Relaxed structures: amorphous SiO2/HfO2 with an oxide layer of 75% W and 25% Ta

Each slab has the added oxide between SiO2 below and HfO2 above. Learned potentials melted, quenched and relaxed it. DFT then relaxed only its middle, for up to 12 steps.

A slab (Hf24O119Si24Ta2W6), relaxed in r2SCAN:
175
Lattice="10.5 0 0 0 10.5 0 0 0 30" pbc="T T F"
O 3.533 9.895 5.012
O 1.272 0.677 5.101
O 3.287 2.171 5.068
O 3.229 7.18 5.362
O 9.991 2.781 5.455
Si 2.821 0.724 5.615
O 2.45 4.68 5.579
O 9.232 0.253 5.804
O 5.011 3.895 5.756
Si 0.002 1.269 5.862
O 7.404 2.807 5.912
Si 3.462 3.5 5.975
Si 3.416 8.642 6.043
Si 2.376 6.126 6.273
Si 8.826 3.444 6.383
O 0.836 6.633 6.435
O 8.62 5.064 6.482
Si 6.089 3.212 6.759
O 1.993 8.897 6.839
O 7.237 9.408 6.93
O 4.726 8.61 6.976
Si 8.752 9.887 7.104
O 3.221 0.674 7.222
O 6.768 6.92 7.176
O 9.786 8.64 7.276
O 0.48 1.343 7.422
Si 0.744 7.982 7.365
O 5.498 1.942 7.582
O 3.233 3.182 7.574
Si 7.53 5.58 7.598
Si 6.188 8.374 7.594
O 6.457 4.384 7.811
O 3.021 6.167 7.788
O 9.069 2.975 7.925
Si 3.953 1.817 8.123
O 8.807 0.345 8.423
Si 9.789 1.639 8.482
O 1.182 7.533 8.896
O 8.145 5.821 9.073
O 6.153 8.8 9.14
Si 2.627 6.846 9.231
O 3.75 7.957 9.563
O 3.822 1.557 9.682
O 10.178 1.821 10.043
O 9.982 9.162 10.215
Si 5.079 8.464 10.286
Si 8.051 5.266 10.582
O 2.678 5.936 10.57
O 9.029 4.007 10.692
O 1.88 0.239 10.934
Si 2.931 1.488 11.023
O 2.144 2.864 11.226
O 6.648 4.688 11.16
O 5.888 7.462 11.238
O 4.644 9.693 11.208
Si 9.46 2.594 11.288
O 8.39 6.553 11.532
W 0.547 9.546 11.485
O 8.343 1.558 11.919
O 1.278 8.089 12.001
Si 3.038 5.663 12.143
O 4.363 4.738 12.236
O 3.856 1.288 12.332
Si 7.138 7.286 12.257
O 10.408 2.926 12.523
Si 1.464 3.333 12.64
Si 5.932 4.811 12.624
Si 4.706 10.469 12.616
O 6.248 0.387 12.825
O 1.739 4.921 12.753
O 7.655 8.72 12.844
O 9.91 10.143 12.84
W 8.05 0.068 13.037
O 3.46 6.885 13.165
O 6.44 6.258 13.305
O 6.372 3.726 13.712
O 1.998 2.494 13.867
O 4.188 9.566 13.856
O 8.07 0.433 14.715
Ta 3.889 7.891 14.697
O 3.79 3.859 15.064
O 5.527 1.478 15.585
Hf 5.704 3.503 15.562
W 2.253 3.099 15.7
O 2.395 7.927 15.654
O 1.279 1.422 15.945
O 1.138 4.368 15.904
O 5.355 7.671 15.882
O 0.074 9.237 16.246
O 5.502 5.228 16.529
Hf 7.025 0.943 16.677
O 7.234 2.921 16.923
O 7.776 6.488 16.937
Si 6.149 6.627 16.946
O 9.104 1.16 17.015
Ta 0.286 0.419 17.119
O 3.001 2.778 17.347
Hf 1.027 7.933 17.414
O 7.468 9.539 17.604
O 2.561 6.453 17.776
O 2.049 9.751 17.809
O 10.204 6.863 18.521
O 6.048 7.055 18.536
O 6.348 1.186 18.622
O 0.91 1.44 18.748
O 10.07 9.498 18.755
Hf 8.142 6.091 18.875
Hf 7.794 2.853 18.998
O 9.238 4.293 18.955
O 6.72 4.527 18.971
O 4.141 8.456 19.014
O 1.473 4.454 19.061
O 3.69 0.839 19.183
W 8.179 9.738 19.217
Hf 2.648 2.704 19.348
O 3.871 4.518 19.315
W 2.577 5.934 19.482
O 1.784 7.93 19.544
W 2.887 9.662 19.488
O 8.711 0.984 19.572
O 8.298 7.968 19.742
O 6.64 9.726 20.395
Hf 5.385 1.024 20.486
Hf 10.378 7.845 20.497
Hf 5.555 7.852 20.45
Hf 0.036 1.028 20.605
Hf 0.016 4.359 20.58
Hf 5.517 4.498 20.58
O 6.584 2.696 20.689
O 1.581 10.06 20.722
O 3.972 6.409 20.839
O 4.075 2.631 20.948
O 1.321 2.68 20.887
O 1.332 6.067 20.881
O 6.58 6.195 20.876
O 9.34 6.102 20.996
O 9.302 2.758 21.059
O 4.172 9.722 21.06
O 9.428 9.677 21.112
O 10.482 0.946 22.691
O 5.23 0.955 22.677
O 10.483 4.447 22.694
O 5.231 4.453 22.678
O 10.483 7.949 22.694
O 5.232 7.954 22.674
O 2.703 0.95 22.872
O 7.955 0.959 22.884
O 2.706 4.453 22.876
O 7.957 4.455 22.882
O 2.703 7.952 22.871
O 7.959 7.957 22.883
Hf 3.823 2.702 23.159
Hf 9.074 2.705 23.178
Hf 3.822 6.205 23.158
Hf 9.074 6.205 23.178
Hf 3.821 9.702 23.156
Hf 9.073 9.708 23.177
Hf 1.241 0.948 24.271
Hf 6.482 0.958 24.266
Hf 1.243 4.449 24.273
Hf 6.484 4.456 24.265
Hf 1.242 7.95 24.273
Hf 6.484 7.957 24.263
O 5.192 2.709 24.634
O 10.451 2.699 24.647
O 5.191 6.21 24.632
O 5.191 9.707 24.63
O 10.446 9.706 24.65
O 2.393 2.699 24.69
O 7.634 2.709 24.7
O 2.389 6.204 24.69
O 7.631 6.207 24.695
O 10.446 6.198 24.651
O 2.39 9.697 24.691
O 7.631 9.709 24.696

A slab (Hf24O119Si24Ta2W6), relaxed in r2SCAN:
175
Lattice="10.5 0 0 0 10.5 0 0 0 30" pbc="T T F"
O 6.418 1.572 5.061
O 6.151 4.342 5.087
O 4.098 6.416 5.062
O 1.29 6.825 5.106
O 8.534 3.008 5.234
O 9.166 7.465 5.206
O 7.341 9.453 5.367
O 0.769 2.7 5.633
Si 6.956 3.012 5.63
O 6.619 6.899 5.638
O 4.811 10.078 5.626
O 10.021 4.987 5.696
Si 5.498 5.743 5.694
Si 6.309 0.128 5.82
Si 10.364 6.546 5.836
Si 2.75 7.057 5.801
Si 7.791 7.989 5.921
Si 9.867 3.431 6.041
O 2.774 8.665 6.032
O 2.642 0.963 6.091
Si 3.431 10.082 6.455
Si 2.055 2.389 6.589
O 3.116 3.634 6.609
O 5.06 5.32 7.2
O 2.64 6.227 7.195
O 6.863 2.955 7.263
O 6.517 0.387 7.405
O 10.346 6.828 7.447
O 8.091 8.083 7.528
O 9.66 3.035 7.616
Si 3.524 4.917 7.553
O 1.585 2.335 8.147
O 3.594 10.123 8.061
Si 6.589 1.735 8.29
Si 9.029 7.041 8.367
O 8.13 5.674 8.541
Si 0.062 2.205 8.734
O 5.054 1.728 8.923
O 10.239 0.58 9.029
O 3.286 4.593 9.075
O 5.901 6.6 9.446
O 1.576 9.225 9.441
O 7.609 1.398 9.543
O 9.623 8.236 9.451
Si 3.141 9.634 9.515
O 6.286 3.845 9.554
Si 6.886 5.264 9.602
Si 0.03 9.577 9.684
O 3.913 8.299 10.025
O 10.495 3.034 10.143
Si 4.467 1.666 10.415
O 3.38 0.426 10.486
Si 4.903 7.14 10.575
Si 3.382 4.514 10.658
Si 7.21 0.971 11.039
O 3.855 3.02 11.063
O 9.997 5.571 11.077
Si 0.358 4.187 11.224
O 1.882 4.636 11.236
O 7.415 5.459 11.174
O 4.139 5.846 11.228
O 7.497 9.889 11.29
O 5.673 1.228 11.428
O 10.493 9.83 11.356
O 5.788 7.853 11.75
Si 8.684 6.041 11.905
O 8.527 7.652 12.016
Si 7.181 8.554 12.123
O 8.118 1.742 12.167
O 0.024 3.7 12.747
W 0.325 10.005 13.135
O 1.476 0.734 13.352
O 8.782 5.52 13.467
Si 8.281 1.472 13.732
O 7.007 8.825 13.725
O 9.238 0.144 13.931
O 1.016 8.583 13.913
O 6.744 1.245 14.394
Ta 9.876 4.321 14.427
O 8.832 2.712 14.554
O 0.577 5.969 14.961
O 1.076 3.344 15.082
O 5.641 6.247 15.067
Hf 6.277 8.199 15.369
O 5.014 9.773 15.481
O 3.98 1.991 15.587
W 5.452 0.998 15.655
O 3.157 6.876 15.729
W 1.33 7.237 15.982
O 8.945 4.69 16.188
O 10.396 8.521 16.177
O 3.549 4.451 16.307
Ta 2.241 3.024 16.391
W 4.658 5.907 16.528
O 7.779 8.576 16.514
O 9.088 0.566 16.778
O 2.352 8.926 16.908
O 1.692 1.241 17.041
O 6.271 1.2 17.169
O 5.931 4.737 17.257
O 5.292 7.547 17.264
W 9.245 9.455 17.287
O 1.148 6.558 17.526
O 1.34 3.874 17.721
Hf 8.049 4.509 17.837
O 4.027 0.277 17.997
W 2.289 10.306 17.997
O 0.366 9.696 18.444
O 9.051 3.011 18.857
O 4.093 6.03 18.916
O 4.06 2.868 19.008
O 9.348 5.587 18.954
O 8.542 9.227 18.967
O 6.618 2.878 19.082
O 6.854 6.045 19.077
Hf 5.416 1.131 19.358
Hf 0.314 3.942 19.435
Hf 5.571 7.703 19.44
Hf 5.393 4.44 19.512
O 5.974 9.642 19.453
O 2.296 10.137 19.828
O 1.157 2.215 19.978
O 1.521 7.652 20.528
Hf 0.502 9.368 20.477
O 1.83 4.602 20.555
Hf 8.307 6.154 20.649
Hf 2.909 2.707 20.686
Hf 8.047 2.768 20.653
Hf 2.86 6.315 20.678
O 7.016 1.024 20.763
Hf 7.79 9.648 20.771
O 7.002 4.463 20.94
O 7.006 7.748 20.884
O 4.296 1.174 21.011
O 4.388 7.621 21.037
O 9.616 0.366 21.068
O 9.514 7.967 21.12
O 9.558 4.273 21.163
O 4.266 4.381 21.158
O 3.077 2.58 22.776
O 8.327 2.58 22.779
O 3.077 6.082 22.777
O 8.327 6.081 22.779
O 3.078 9.58 22.776
O 8.327 9.578 22.778
O 0.354 2.577 22.979
O 5.606 2.579 22.974
O 0.355 6.077 22.977
O 5.606 6.078 22.974
O 0.355 9.577 22.976
O 5.605 9.579 22.973
Hf 4.494 0.83 23.261
Hf 9.744 0.825 23.264
Hf 4.494 4.33 23.26
Hf 9.743 4.326 23.265
Hf 4.493 7.829 23.259
Hf 9.743 7.826 23.264
Hf 1.83 2.576 24.364
Hf 7.079 2.578 24.364
Hf 1.83 6.076 24.364
Hf 7.08 6.078 24.364
Hf 1.831 9.575 24.363
Hf 7.079 9.578 24.363
O 3.127 0.828 24.733
O 8.376 0.827 24.736
O 3.126 4.328 24.732
O 8.375 4.33 24.738
O 3.127 7.829 24.735
O 8.376 7.829 24.738
O 0.685 0.825 24.789
O 5.934 0.829 24.786
O 0.685 4.327 24.792
O 5.934 4.33 24.787
O 0.687 7.826 24.789
O 5.935 7.829 24.785

A slab (Hf24O119Si24Ta2W6), relaxed in r2SCAN:
175
Lattice="10.5 0 0 0 10.5 0 0 0 31" pbc="T T F"
O 5.259 4.156 5.528
O 2.559 4.74 5.458
O 4.433 6.752 5.472
O 10.474 4.151 5.795
Si 4.066 5.213 5.906
O 2.59 8.597 5.905
O 5.955 1.586 6.013
O 5.133 9.379 5.968
O 7.864 3.404 6.206
O 10.284 9.016 6.183
Si 4.122 8.143 6.311
Si 6.244 3.152 6.392
Si 1.242 4.993 6.41
O 0.971 6.608 6.441
O 7.634 10.082 6.469
Si 6.064 0.06 6.626
Si 1.165 8.214 6.612
Si 9.262 3.897 6.87
Si 8.955 9.348 7.108
O 3.843 5.244 7.505
O 9.126 5.378 7.512
O 8.441 7.936 7.682
O 5.896 3.523 7.938
O 4.256 7.725 7.909
O 1.379 4.453 7.961
O 5.434 0.229 8.126
O 9.848 2.943 8.085
O 1.408 8.662 8.145
O 6.817 6.023 8.286
O 9.446 10.3 8.322
Si 8.358 6.497 8.362
Si 3.867 6.323 8.699
Si 6.134 4.733 8.999
Si 0.545 3.571 9.059
Si 6.243 0.075 9.543
O 2.544 6.687 9.526
O 7.416 1.256 9.588
Si 1.686 8.069 9.636
Si 8.588 0.079 9.664
O 4.843 5.452 9.702
O 7.407 9.406 9.7
O 8.778 6.546 9.865
O 1.555 2.736 9.981
O 10.084 4.309 10.159
O 7.312 4.392 10.189
O 2.578 9.279 10.244
Si 8.743 5.102 10.62
O 0.441 7.668 10.603
O 5.309 10.37 10.839
O 9.539 0.253 10.93
O 2.906 1.224 11.499
Si 1.853 2.477 11.579
Si 2.61 10.137 11.596
Si 10.451 6.819 11.943
O 9.173 5.761 12.048
O 1.199 5.822 12.244
Si 10.372 0.439 12.305
O 0.472 1.956 12.313
O 5.903 8.139 12.343
Si 5.307 9.656 12.312
O 1.181 9.981 12.294
O 2.52 3.674 12.423
O 3.875 6.304 12.53
O 3.693 9.443 12.589
O 10.282 7.883 13.098
Si 5.206 6.998 13.289
O 5.906 0.183 13.408
W 2.54 5.385 13.447
O 6.157 5.701 13.579
O 9.555 10.37 13.569
Si 9.987 8.94 14.276
O 5.816 3.043 14.37
O 2.101 6.78 14.47
Si 5.558 4.602 14.632
O 3.946 4.81 14.621
O 4.659 7.712 14.619
Ta 5.078 1.237 14.815
O 1.428 4.271 14.919
O 3.348 2.32 14.987
O 8.789 8.276 15.104
Hf 2.931 8.623 15.13
O 3.73 10.425 15.053
O 8.707 2.11 15.195
O 0.862 9.198 15.161
O 0.848 1.463 15.878
W 1.96 2.869 15.901
O 6.067 5.165 16.108
O 5.775 1.155 16.445
W 9.311 1.674 16.724
O 9.407 10.327 16.68
O 8.938 5.915 16.755
Hf 8.461 8.168 17.013
O 2.577 8.679 17.036
O 6.954 9.356 17.134
O 10.174 3.478 17.225
Hf 0.866 9.845 17.351
O 2.572 2.975 17.586
O 4.549 7.042 17.687
O 7.922 1.976 17.783
W 5.722 5.741 17.829
O 10.344 8.218 17.825
W 9.125 4.784 18.085
Hf 6.027 0.13 18.275
O 4.634 4.409 18.335
O 7.175 6.97 18.252
O 4.051 10.418 18.311
O 0.295 1.113 18.38
O 7.361 4.455 18.512
Hf 3.56 8.614 19.014
O 9.976 5.844 19.207
O 1.542 9.429 19.278
O 5.54 2.004 19.355
Hf 3.727 2.819 19.372
O 5.635 8.857 19.496
O 7.747 0.347 19.602
O 2.216 6.896 19.614
O 9.297 3.273 19.75
O 8.742 8.33 19.815
Hf 0.557 2.363 19.925
O 5.619 6.17 19.877
Hf 0.299 7.744 19.899
Hf 7.477 2.385 19.983
O 1.756 3.955 20.023
O 2.548 1.452 20.313
Ta 6.99 7.822 20.291
O 4.1 4.045 20.999
O 3.392 9.117 20.986
Hf 2.196 5.584 21.13
O 6.647 3.887 21.182
O 0.116 9.225 21.345
Hf 1.89 10.25 21.263
Hf 8.725 10.223 21.32
W 5.519 5.214 21.46
O 0.198 1.324 21.57
O 0.55 6.571 21.614
O 7.038 6.486 21.738
O 7.218 9.037 21.712
O 7.685 1.49 21.757
O 3.953 6.406 21.814
O 2.086 0.132 23.391
O 5.585 0.133 23.391
O 9.088 0.133 23.392
O 2.085 5.383 23.39
O 5.586 5.384 23.39
O 9.087 5.383 23.389
O 2.086 2.658 23.584
O 5.586 2.659 23.586
O 9.084 2.659 23.583
O 2.085 7.91 23.582
O 5.586 7.91 23.585
O 9.085 7.909 23.583
Hf 0.334 1.544 23.873
Hf 3.835 1.543 23.874
Hf 7.335 1.544 23.875
Hf 0.335 6.794 23.872
Hf 3.835 6.795 23.872
Hf 7.335 6.795 23.873
Hf 2.086 4.13 24.973
Hf 5.586 4.13 24.973
Hf 9.085 4.13 24.973
Hf 2.086 9.38 24.974
Hf 5.586 9.38 24.975
Hf 9.087 9.38 24.975
O 0.336 0.174 25.349
O 3.835 0.174 25.349
O 7.335 0.172 25.349
O 0.334 5.424 25.346
O 3.834 5.424 25.346
O 7.337 5.423 25.346
O 0.335 2.983 25.396
O 3.836 2.983 25.399
O 7.335 2.982 25.401
O 0.336 8.232 25.398
O 3.835 8.232 25.398
O 7.336 8.232 25.4

A slab (Hf24O119Si24Ta2W6), relaxed in r2SCAN:
175
Lattice="10.5 0 0 0 10.5 0 0 0 30" pbc="T T F"
O 8.712 0.802 5.157
O 3.571 0.845 5.324
O 0.924 1.578 5.272
O 3.072 6.178 5.313
O 9.361 3.34 5.399
O 2.744 3.464 5.413
O 8.337 8.736 5.599
O 6.132 10.405 5.556
Si 9.87 1.815 5.737
O 0.664 5.128 5.721
Si 2.43 1.911 5.841
O 8.807 6.131 5.809
O 4.128 8.732 5.783
Si 7.721 10.218 5.901
Si 2.249 4.91 5.962
Si 9.651 4.77 6.143
Si 4.583 10.281 6.082
Si 3.612 7.319 6.369
Si 8.448 7.494 6.639
O 4.711 6.505 7.248
O 9.931 1.533 7.341
O 7.008 7.413 7.333
O 2.352 7.602 7.379
O 2.51 1.845 7.468
O 7.852 10.403 7.513
O 2.392 4.998 7.586
O 4.439 0.126 7.685
O 9.295 4.494 7.716
O 9.434 7.773 7.917
O 7.606 2.42 8.009
O 6.715 4.896 8.097
Si 6.062 6.389 8.108
Si 8.604 1.15 8.194
Si 2.115 6.365 8.418
Si 3.667 1.329 8.487
Si 7.96 3.932 8.468
O 4.771 2.489 8.863
O 0.662 6.28 8.986
Si 10.003 7.303 9.339
O 5.878 7.067 9.581
O 3.113 6.329 9.687
O 8.736 0.988 9.773
O 3.253 0.535 9.861
O 8.344 3.945 10.038
O 0.084 8.614 10.091
O 9.131 6.375 10.335
Si 4.375 2.994 10.398
O 2.737 3.031 10.579
O 4.808 4.514 10.757
O 5.119 9.42 10.809
Si 9.346 4.863 10.936
O 0.329 4.181 10.981
Si 5.574 7.852 10.97
Si 4.295 0.291 11.104
Si 3.706 5.727 11.067
O 5.044 1.754 11.265
Si 8.744 0.835 11.363
O 10.231 0.263 11.622
Si 0.08 9.181 11.604
Si 1.741 3.733 11.692
O 4.45 6.982 11.756
O 6.888 7.784 11.907
O 7.681 10.232 11.863
O 2.547 5.131 12.028
O 8.404 2.148 12.266
O 9.447 8.359 12.413
O 1.481 9.041 12.377
O 3.541 0.125 12.532
O 8.818 4.879 12.459
Si 7.904 8.803 12.6
O 1.574 2.751 12.952
Ta 8.361 3.431 13.635
W 2.227 10.139 13.737
O 0.625 0.413 14.14
O 6.897 4.798 14.112
O 7.674 8.911 14.18
O 10.008 3.235 14.419
O 2.756 8.826 14.728
W 1.127 2.333 14.912
O 2.776 1.123 14.975
O 5.513 1.078 14.982
O 7.617 2.597 15.17
O 5.53 7.167 15.233
O 2.001 3.774 15.391
W 6.763 5.967 15.478
O 8.317 6.842 15.563
Si 6.82 1.369 15.82
O 7.984 0.214 16.011
O 3.517 5.917 15.956
W 8.26 8.893 15.987
O 4.614 9.61 16.529
Hf 4.155 0.992 16.596
O 0.635 1.871 16.56
Hf 3.677 7.946 16.57
O 9.872 8.81 16.6
O 3.998 3.141 16.656
W 3.034 4.596 17.036
O 6.498 5.081 17.003
O 1.932 8.338 17.231
O 6.141 1.549 17.31
O 7.136 8.467 17.279
O 1.312 5.282 17.392
O 2.696 0.807 18.066
O 4.024 5.254 18.5
O 4.435 7.707 18.468
O 2.224 3.449 18.689
Hf 0.714 8.408 18.735
Hf 1.028 1.604 18.81
O 10.387 10.36 18.83
O 7.505 0.054 18.917
O 7.487 3.048 18.858
O 10.282 3.391 18.925
O 9.934 6.643 18.872
O 5.073 0.038 19.015
O 5.088 3.018 19.055
Hf 6.238 4.802 19.071
Hf 6.172 8.708 19.106
O 6.84 6.747 19.208
Ta 0.92 5.063 19.31
W 6.354 1.531 19.381
O 1.839 6.817 19.475
O 2.155 9.161 19.977
Hf 3.677 6.752 20.214
Hf 3.507 10.413 20.346
Hf 3.532 3.312 20.359
Hf 8.9 3.264 20.391
Hf 8.601 6.812 20.386
Hf 8.997 10.274 20.373
O 2.365 1.617 20.5
O 7.68 4.909 20.53
O 7.628 8.661 20.546
O 2.311 4.888 20.701
O 10.151 1.547 20.778
O 7.566 1.568 20.797
O 10.148 5.043 20.849
O 4.939 5.098 20.775
O 4.809 8.522 20.81
O 10.097 8.529 20.762
O 5.027 1.55 20.875
O 3.761 3.293 22.477
O 9.015 3.311 22.476
O 3.766 6.782 22.483
O 9.018 6.811 22.475
O 3.76 10.305 22.486
O 9.013 10.3 22.484
O 1.038 3.304 22.678
O 6.29 3.302 22.664
O 1.045 6.805 22.675
O 6.291 6.798 22.666
O 1.039 10.302 22.691
O 6.285 10.303 22.68
Hf 5.169 1.554 22.966
Hf 10.426 1.554 22.969
Hf 5.17 5.048 22.96
Hf 10.426 5.057 22.962
Hf 5.177 8.548 22.964
Hf 10.426 8.552 22.973
Hf 2.51 3.3 24.065
Hf 7.754 3.306 24.057
Hf 2.509 6.796 24.067
Hf 7.759 6.802 24.057
Hf 2.51 10.3 24.074
Hf 7.757 10.304 24.065
O 3.8 1.553 24.442
O 9.046 1.56 24.431
O 3.799 5.04 24.437
O 9.046 5.061 24.427
O 3.801 8.544 24.431
O 9.049 8.553 24.44
O 1.359 1.555 24.499
O 6.607 1.559 24.489
O 1.356 5.054 24.494
O 6.605 5.053 24.486
O 1.361 8.546 24.504
O 6.61 8.55 24.488

A slab (Hf24O119Si24Ta2W6), relaxed in r2SCAN:
175
Lattice="10.5 0 0 0 10.5 0 0 0 31" pbc="T T F"
O 4.519 5.859 5.466
O 6.736 7.377 5.605
O 4.384 8.617 5.568
O 4.951 3.143 5.801
O 8.844 5.83 5.944
O 5.227 0.574 6.003
Si 5.155 7.275 5.989
O 8.979 3.137 6.143
O 2.621 10.382 6.255
O 0.638 4.596 6.4
Si 4.517 4.554 6.457
Si 8.043 7.101 6.54
Si 4.161 9.939 6.475
O 8.569 0.456 6.649
O 9.036 8.365 6.602
O 1.422 2.11 6.71
Si 9.541 4.578 6.659
Si 5.426 1.963 6.818
Si 8.461 1.982 7.165
O 3.075 4.313 7.151
Si 1.598 0.597 7.291
Si 1.624 3.633 7.265
O 6.899 2.22 7.384
Si 9.264 9.726 7.439
O 0.322 10.137 7.483
O 5.689 4.797 7.564
O 5.017 7.252 7.616
O 7.51 6.721 8.038
O 4.37 9.854 8.114
O 4.508 1.939 8.172
O 9.303 4.631 8.293
Si 6.006 6.187 8.337
O 9.339 2.092 8.546
O 2.257 0.732 8.769
O 1.1 3.578 8.818
O 8.564 9.489 8.906
Si 3.866 0.668 8.955
Si 10.008 3.449 9.178
O 0.131 7.574 9.448
O 5.767 6.29 9.925
Si 9.336 8.503 9.98
O 2.474 8.92 10.122
O 4.159 0.453 10.52
Si 1.095 8.267 10.613
O 9.63 3.447 10.736
O 8.371 7.563 10.862
O 10.38 9.338 10.96
Si 3.545 9.585 11.168
Si 5.228 6.986 11.29
O 4.77 8.544 11.271
O 3.898 6.111 11.611
O 1.526 7.365 11.897
O 9.071 1.157 12.096
Si 9.154 2.762 12.124
O 1.565 4.864 12.281
Si 2.506 6.177 12.42
O 6.426 7.004 12.404
Si 7.902 7.709 12.425
O 7.67 3.352 12.54
O 2.734 9.947 12.508
O 8.07 9.296 12.692
O 10.245 3.168 13.24
Si 9.125 10.436 13.183
O 0.157 9.969 13.459
Si 0.819 4.297 13.612
O 8.785 6.981 13.56
Si 1.737 10.169 13.778
O 4.932 4.284 13.91
O 2.98 6.304 13.982
W 6.55 3.462 14.057
O 1.841 1.243 14.212
O 2.059 3.769 14.514
O 0.093 5.427 14.481
O 8.465 0.435 14.57
O 6.33 1.855 14.735
Si 9.706 6.713 14.877
O 2.29 9.232 14.964
O 7.43 4.282 15.244
W 3.702 5.198 15.352
O 0.161 7.884 15.381
W 2.449 2.217 15.702
O 5.006 6.083 15.967
O 3.841 3.452 16.145
O 8.731 6.321 16.136
O 5.972 9.871 16.055
W 7.453 0.548 16.172
O 3.468 0.84 16.198
O 2.431 5.617 16.616
Ta 1.477 8.686 16.656
O 8.743 1.699 16.932
O 1.201 2.401 16.86
O 8.336 9.765 17.08
O 0.604 10.178 17.123
O 6.279 1.399 17.42
Hf 4.796 0.066 17.512
O 3.169 8.987 17.819
W 8.304 6.002 17.904
O 0.776 7.422 17.882
O 7.126 7.378 17.994
O 9.954 4.982 18.145
Hf 9.608 0.463 18.244
O 7.307 4.595 18.334
Hf 1.366 5.612 18.331
O 3.584 1.539 18.713
O 2.063 3.596 19.238
O 5.438 9.704 19.313
O 2.712 6.568 19.523
O 8.804 1.947 19.643
O 8.772 6.862 19.586
O 8.684 9.805 19.643
O 0.694 0.974 19.684
O 4.871 4.28 19.682
Hf 3.658 8.474 19.8
W 3.668 2.9 19.86
Hf 7.13 8.392 19.892
O 5.561 1.987 20.006
O 5.311 7.255 19.981
Hf 0.062 3.096 20.116
Hf 7.082 3.368 20.107
O 0.68 5.208 20.431
O 1.711 8.585 20.606
O 8.943 4.131 20.689
O 3.634 10.093 21.162
Hf 1.485 0.004 21.32
Hf 4.94 5.803 21.319
Ta 1.801 6.504 21.328
Hf 5.384 0.561 21.353
Hf 8.732 0.583 21.356
O 6.762 4.879 21.378
Hf 8.792 5.992 21.401
O 3.437 2.189 21.527
O 3.137 4.97 21.549
O 6.99 9.946 21.464
O 7.304 7.402 21.693
O 7.172 2.06 21.828
O 0.053 2.234 21.835
O 3.582 7.426 21.836
O 10.495 7.099 21.896
O 10.274 9.991 21.956
O 1.768 6.212 23.437
O 5.261 6.207 23.441
O 8.76 6.209 23.438
O 1.771 0.956 23.462
O 5.264 0.954 23.463
O 8.758 0.954 23.464
O 1.768 3.483 23.647
O 1.77 8.739 23.635
O 5.273 8.737 23.638
O 8.768 8.738 23.636
O 5.263 3.48 23.658
O 8.764 3.48 23.653
Hf 0.016 2.368 23.945
Hf 3.515 2.365 23.949
Hf 0.019 7.622 23.916
Hf 3.52 7.62 23.917
Hf 7.018 7.619 23.92
Hf 7.013 2.366 23.951
Hf 1.767 4.961 25.026
Hf 5.264 4.961 25.033
Hf 8.765 4.96 25.028
Hf 1.771 10.198 25.04
Hf 5.271 10.198 25.042
Hf 8.768 10.198 25.041
O 0.018 0.994 25.415
O 3.517 0.992 25.424
O 7.013 0.994 25.425
O 0.015 6.252 25.387
O 3.513 6.252 25.395
O 7.013 6.253 25.396
O 0.018 3.813 25.462
O 3.512 3.81 25.47
O 7.016 3.813 25.468
O 3.522 9.048 25.454
O 7.022 9.049 25.459
O 0.02 9.05 25.454
